Relaxed surfaces of Sb2S3 (Pnma)

Miller indices refer to the conventional cell with roughly a = 11.3 Å, b = 3.8 Å, c = 11.2 Å. A slab's termination, or an adsorbate's site, needn't be the most stable one. Unless it was free, the lattice is the bulk crystal's, which may come from another functional.

A (100) slab with CO added as an adsorbate (1 C, 1 O, 24 S and 16 Sb atoms), relaxed in r2SCAN+rVV10 with the first 20 atoms held:
42
Lattice="7.6833 0 0 0 11.2143 0 0 0 24.7162" pbc="T T F"
S 2.881 3.512 5.893
S 6.723 3.512 5.893
Sb 0.96 5.169 6.594
Sb 4.802 5.169 6.594
S 0.96 0.652 6.679
S 4.802 0.652 6.679
S 2.881 7.034 7.724
S 6.723 7.034 7.724
Sb 2.881 1.802 7.833
Sb 6.723 1.802 7.833
Sb 0.96 9.243 8.592
Sb 4.802 9.243 8.592
S 0.96 4.273 8.855
S 4.802 4.273 8.855
S 2.881 10.569 9.637
S 6.723 10.569 9.637
Sb 2.881 6.019 9.963
Sb 6.723 6.019 9.963
S 0.96 7.796 10.631
S 4.802 7.796 10.631
S 2.874 2.15 11.59
S 6.715 2.149 11.589
Sb 0.952 0.372 12.264
Sb 4.794 0.382 12.262
S 0.954 4.928 12.565
S 4.796 4.931 12.569
S 2.875 9.841 13.371
S 6.716 9.842 13.369
Sb 2.874 3.608 13.62
Sb 6.716 3.613 13.617
Sb 0.953 7.386 14.381
Sb 4.793 7.385 14.38
S 0.954 1.387 14.501
S 4.793 1.394 14.501
S 2.874 6.225 15.528
S 6.716 6.224 15.521
Sb 2.874 10.742 15.628
Sb 6.716 10.736 15.631
S 0.954 9.078 16.333
S 4.796 9.078 16.329
O 2.808 5.411 21.154
C 3.055 4.408 21.603

A (100) slab (24 S and 16 Sb atoms), relaxed in HSE06+D4 with the first 20 atoms held:
40
Lattice="7.6833 0 0 0 11.2143 0 0 0 24.7162" pbc="T T F"
S 2.881 3.512 5.893
S 6.723 3.512 5.893
Sb 0.96 5.169 6.594
Sb 4.802 5.169 6.594
S 0.96 0.652 6.679
S 4.802 0.652 6.679
S 2.881 7.034 7.724
S 6.723 7.034 7.724
Sb 2.881 1.802 7.833
Sb 6.723 1.802 7.833
Sb 0.96 9.243 8.592
Sb 4.802 9.243 8.592
S 0.96 4.273 8.855
S 4.802 4.273 8.855
S 2.881 10.569 9.637
S 6.723 10.569 9.637
Sb 2.881 6.019 9.963
Sb 6.723 6.019 9.963
S 0.96 7.796 10.631
S 4.802 7.796 10.631
S 2.881 2.206 11.483
S 6.723 2.206 11.483
Sb 0.96 0.454 12.12
Sb 4.802 0.454 12.12
S 0.96 4.947 12.458
S 4.802 4.947 12.458
S 2.881 9.926 13.202
S 6.723 9.926 13.202
Sb 2.881 3.656 13.5
Sb 6.723 3.656 13.5
Sb 0.96 7.497 14.161
Sb 4.802 7.497 14.161
S 0.96 1.445 14.349
S 4.802 1.445 14.349
S 2.881 6.343 15.284
S 6.723 6.343 15.284
Sb 2.881 10.807 15.448
Sb 6.723 10.807 15.448
S 0.96 9.152 16.103
S 4.802 9.152 16.103
